Relaxed crystal structures

KBr (Fm-3m), relaxed in r2SCAN:
{"group": "Fm-3m", "cell": {"a": 6.61}, "sites": [["K", "4a", 0, 0, 0], ["Br", "4b", 0.5, 0.5, 0.5]]}

KBr (P42/mmc), relaxed in r2SCAN:
{"group": "P4_2/mmc", "cell": {"a": 4.71, "c": 8.694}, "sites": [["K", "2c", 0, 0.5, 0], ["Br", "2e", 0, 0, 0.25]]}

KB4O6Br (P3), relaxed in r2SCAN:
{"group": "P3", "cell": {"a": 6.621, "c": 6.103}, "sites": [["K", "1a", 0, 0, 0.218], ["B", "3d", 0.4053, 0.502, 0.0331], ["B", "1c", "2/3", "1/3", 0.0988], ["O", "3d", 0.4571, 0.3311, 0.0463], ["O", "3d", 0.1697, 0.4331, 0.0307], ["Br", "1c", "2/3", "1/3", 0.4734]]}

KB4O6Br (P3), relaxed in r2SCAN:
{"group": "P3", "cell": {"a": 6.759, "c": 6.204}, "sites": [["K", "1a", 0, 0, 0.18], ["B", "3d", 0.4106, 0.5118, 0.1384], ["B", "1c", "2/3", "1/3", 0.1416], ["O", "3d", 0.4718, 0.3481, 0.1424], ["O", "3d", 0.1795, 0.4379, 0.1384], ["Br", "1a", 0, 0, 0.6755]]}

K8OBr6 (Fm-3m), relaxed in r2SCAN:
{"group": "Fm-3m", "cell": {"a": 13.057}, "sites": [["K", "24e", 0.2019, 0, 0], ["K", "8c", 0.25, 0.25, 0.25], ["O", "4a", 0, 0, 0], ["Br", "24d", 0, 0.25, 0.25]]}

KBBr4 (P4/nbm), relaxed in r2SCAN:
{"group": "P4/nbm", "origin": 2, "cell": {"a": 8.193, "c": 5.702}, "sites": [["K", "2b", 0.25, 0.25, 0.5], ["B", "2c", 0.75, 0.25, 0], ["Br", "8m", 0.6095, 0.3905, 0.2131]]}

KBr (P63/mmc), relaxed in r2SCAN:
{"group": "P6_3/mmc", "cell": {"a": 4.565, "c": 8.017}, "sites": [["K", "2a", 0, 0, 0], ["Br", "2c", "1/3", "2/3", 0.25]]}
